Relaxed structures: Pnnm FeSe2(010) on R-3 ZnPdF6(01-12)

3 cells of FeSe2(010) on 2 of ZnPdF6(01-12), with [100] along [2-1-10]; the film is strained by +2.0% and −0.2% in the plane and −0.2% along its normal. The learned potential PET-MAD placed the film on the substrate, for up to three pairs of terminations. DFT then relaxed up to 6 Å on each side of the interface, with the rest of the substrate held and the rest of the film rigid, and the same atoms of each slab alone.

The interface (72 F, 24 Fe, 12 Pd, 48 Se and 12 Zn atoms), relaxed in r2SCAN+rVV10:
168
Lattice="4.8644 0 0 0 10.6932 0 0 0 57.6" pbc="T T F"
F 0.698 2.516 6.588
F 0.698 7.863 6.588
F 3.981 0.674 7.731
F 3.308 3.334 7.743
F 3.981 6.021 7.731
F 3.308 8.681 7.743
Pd 4.851 2.309 8.291
Pd 4.851 7.655 8.291
Zn 2.501 4.955 8.484
Zn 2.501 10.302 8.484
F 1.531 1.282 8.816
F 0.833 3.961 8.828
F 1.531 6.629 8.816
F 0.833 9.307 8.828
F 4.111 2.07 10.104
F 4.111 7.416 10.104
F 3.252 4.756 10.276
F 3.252 10.103 10.276
F 0.893 0.148 11.39
F 1.63 2.868 11.416
F 0.893 5.494 11.39
F 1.63 8.214 11.416
Zn 4.852 1.846 11.954
Pd 2.436 4.516 11.998
Zn 4.852 7.193 11.954
Pd 2.436 9.863 11.998
F 3.228 0.827 12.546
F 3.228 6.174 12.546
F 3.995 3.555 12.562
F 3.995 8.902 12.562
F 1.665 4.279 13.735
F 1.665 9.626 13.735
F 0.767 1.618 13.827
F 0.767 6.964 13.827
F 3.301 2.342 15
F 4.069 5.07 15.016
F 3.301 7.688 15
F 4.069 10.416 15.016
Pd 0 1.381 15.573
Zn 2.432 4.055 15.573
Pd 0 6.728 15.573
Zn 2.432 9.401 15.573
F 1.563 0.421 16.147
F 0.796 3.04 16.131
F 1.563 5.768 16.147
F 0.796 8.386 16.131
F 4.097 1.145 17.32
F 4.097 6.492 17.32
F 3.2 3.83 17.412
F 3.2 9.177 17.412
F 1.636 1.936 18.601
F 0.869 4.555 18.585
F 1.636 7.283 18.601
F 0.869 9.901 18.585
Zn 0 0.921 19.158
Pd 2.432 3.594 19.158
Zn 0 6.268 19.158
Pd 2.432 8.941 19.158
F 3.995 2.634 19.731
F 3.228 5.253 19.715
F 3.995 7.981 19.731
F 3.228 10.599 19.715
F 1.665 3.358 20.904
F 1.665 8.705 20.904
F 0.767 0.697 20.996
F 0.767 6.043 20.996
F 3.301 1.421 22.169
F 4.069 4.149 22.185
F 3.301 6.767 22.169
F 4.069 9.495 22.185
Pd 4.859 0.462 22.724
Pd 4.86 5.808 22.735
Zn 2.453 3.135 22.808
Zn 2.433 8.477 22.753
F 0.807 2.096 23.316
F 0.796 7.454 23.321
F 1.526 4.844 23.364
F 1.527 10.174 23.357
F 4.066 0.223 24.448
F 4.092 5.613 24.491
F 3.215 3.091 24.585
F 3.12 8.21 24.594
F 1.879 1.018 25.904
Zn 0.198 0.085 26.105
F 1.007 9.029 26.142
Zn 0.062 5.323 26.203
F 1.788 6.333 26.235
F 1.035 3.68 26.29
Pd 2.642 8.075 26.51
Pd 2.683 2.653 26.599
F 4.349 1.675 26.926
F 4.243 7.063 26.881
F 3.494 9.777 26.877
F 3.5 4.337 27.314
F 2.329 8.092 28.536
F 2.435 1.504 28.611
Se 0.071 3.018 29.424
Se 4.734 10.16 29.397
Se 4.768 6.464 29.489
Fe 3.421 1.378 30.216
Fe 3.402 8.313 30.172
Fe 3.49 4.627 30.303
Se 1.899 10.143 30.836
Se 1.949 6.49 30.9
Se 1.925 3.006 31.011
Se 4.404 1.218 32.313
Se 4.4 8.342 32.282
Se 4.41 4.751 32.357
Fe 0.929 10.126 33.041
Fe 0.935 2.989 33.099
Fe 0.935 6.546 33.059
Se 2.34 1.198 33.809
Se 2.326 4.778 33.833
Se 2.333 8.341 33.78
Se 4.766 2.988 35.183
Se 4.766 6.552 35.183
Se 4.766 10.117 35.183
Fe 3.368 1.209 35.928
Fe 3.368 4.774 35.928
Fe 3.368 8.338 35.928
Se 1.97 3 36.674
Se 1.97 6.564 36.674
Se 1.97 10.129 36.674
Se 4.4 1.216 38.048
Se 4.4 4.781 38.048
Se 4.4 8.345 38.048
Fe 0.934 2.992 38.795
Fe 0.934 6.557 38.795
Fe 0.934 10.121 38.795
Se 2.331 1.206 39.54
Se 2.331 4.77 39.54
Se 2.331 8.335 39.54
Se 4.766 2.988 40.916
Se 4.766 6.552 40.916
Se 4.766 10.117 40.916
Fe 3.368 1.209 41.661
Fe 3.368 4.774 41.661
Fe 3.368 8.338 41.661
Se 1.97 3 42.408
Se 1.97 6.564 42.408
Se 1.97 10.129 42.408
Se 4.4 1.216 43.782
Se 4.4 4.781 43.782
Se 4.4 8.345 43.782
Fe 0.934 2.992 44.528
Fe 0.934 6.557 44.528
Fe 0.934 10.121 44.528
Se 2.331 1.206 45.274
Se 2.331 4.77 45.274
Se 2.331 8.335 45.274
Se 4.762 2.99 46.643
Se 4.762 6.554 46.643
Se 4.762 10.118 46.643
Fe 3.362 1.206 47.388
Fe 3.362 4.771 47.388
Fe 3.362 8.335 47.388
Se 1.985 2.991 48.131
Se 1.985 6.555 48.131
Se 1.985 10.12 48.131
Se 4.402 1.207 49.57
Se 4.402 4.771 49.57
Se 4.402 8.335 49.57
Fe 1.034 2.988 50.136
Fe 1.034 6.552 50.136
Fe 1.034 10.117 50.136
Se 2.298 1.207 51.019
Se 2.298 4.772 51.019
Se 2.298 8.336 51.019

The strained slab of Pnnm FeSe2(010) alone (24 Fe and 48 Se atoms), relaxed in r2SCAN+rVV10:
72
Lattice="4.8644 0 0 0 10.6932 0 0 0 35.84" pbc="T T F"
Se 4.702 3.132 7.132
Se 4.702 6.697 7.133
Se 4.702 10.261 7.133
Fe 3.443 1.35 7.997
Fe 3.444 4.915 7.998
Fe 3.443 8.479 7.997
Se 1.973 3.132 8.589
Se 1.973 6.697 8.589
Se 1.973 10.261 8.589
Se 4.413 1.35 10.021
Se 4.414 4.915 10.021
Se 4.413 8.479 10.021
Fe 0.926 3.132 10.75
Fe 0.926 6.697 10.75
Fe 0.926 10.261 10.75
Se 2.322 1.351 11.502
Se 2.322 4.915 11.502
Se 2.322 8.48 11.502
Se 4.76 3.131 12.874
Se 4.76 6.695 12.874
Se 4.76 10.26 12.874
Fe 3.363 1.352 13.62
Fe 3.363 4.917 13.62
Fe 3.363 8.481 13.62
Se 1.965 3.143 14.366
Se 1.965 6.707 14.366
Se 1.965 10.272 14.366
Se 4.395 1.359 15.74
Se 4.395 4.924 15.74
Se 4.395 8.488 15.74
Fe 0.929 3.135 16.486
Fe 0.929 6.7 16.486
Fe 0.929 10.264 16.486
Se 2.326 1.349 17.232
Se 2.326 4.913 17.232
Se 2.326 8.478 17.232
Se 4.76 3.131 18.608
Se 4.76 6.695 18.608
Se 4.76 10.26 18.608
Fe 3.363 1.352 19.353
Fe 3.363 4.917 19.353
Fe 3.363 8.481 19.353
Se 1.965 3.143 20.099
Se 1.965 6.707 20.099
Se 1.965 10.272 20.099
Se 4.395 1.359 21.473
Se 4.395 4.924 21.473
Se 4.395 8.488 21.473
Fe 0.929 3.135 22.22
Fe 0.929 6.7 22.22
Fe 0.929 10.264 22.22
Se 2.326 1.349 22.965
Se 2.326 4.913 22.965
Se 2.326 8.478 22.965
Se 4.756 3.133 24.334
Se 4.756 6.697 24.334
Se 4.756 10.262 24.334
Fe 3.357 1.349 25.079
Fe 3.357 4.914 25.079
Fe 3.357 8.478 25.079
Se 1.98 3.134 25.822
Se 1.98 6.698 25.822
Se 1.98 10.263 25.822
Se 4.396 1.35 27.261
Se 4.396 4.914 27.261
Se 4.396 8.479 27.261
Fe 1.028 3.131 27.828
Fe 1.028 6.696 27.828
Fe 1.028 10.26 27.828
Se 2.293 1.35 28.71
Se 2.293 4.915 28.71
Se 2.293 8.479 28.71
